Relaxed crystal structures

LuZnAsO (R-3m), relaxed in r2SCAN:
{"group": "R-3m", "cell": {"a": 3.896, "c": 30.473}, "sites": [["Lu", "6c", 0, 0, 0.3775], ["Zn", "6c", 0, 0, 0.195], ["As", "6c", 0, 0, 0.1091], ["O", "6c", 0, 0, 0.3063]]}

Zn3In2O6 (R3m), relaxed in r2SCAN:
{"group": "R3m", "cell": {"a": 3.409, "c": 41.713}, "sites": [["In", "3a", 0, 0, 0], ["In", "3a", 0, 0, 0.8627], ["Zn", "3a", 0, 0, 0.738], ["Zn", "3a", 0, 0, 0.1307], ["Zn", "3a", 0, 0, 0.2619], ["O", "3a", 0, 0, 0.6909], ["O", "3a", 0, 0, 0.0835], ["O", "3a", 0, 0, 0.8099], ["O", "3a", 0, 0, 0.1946], ["O", "3a", 0, 0, 0.9148], ["O", "3a", 0, 0, 0.3083]]}
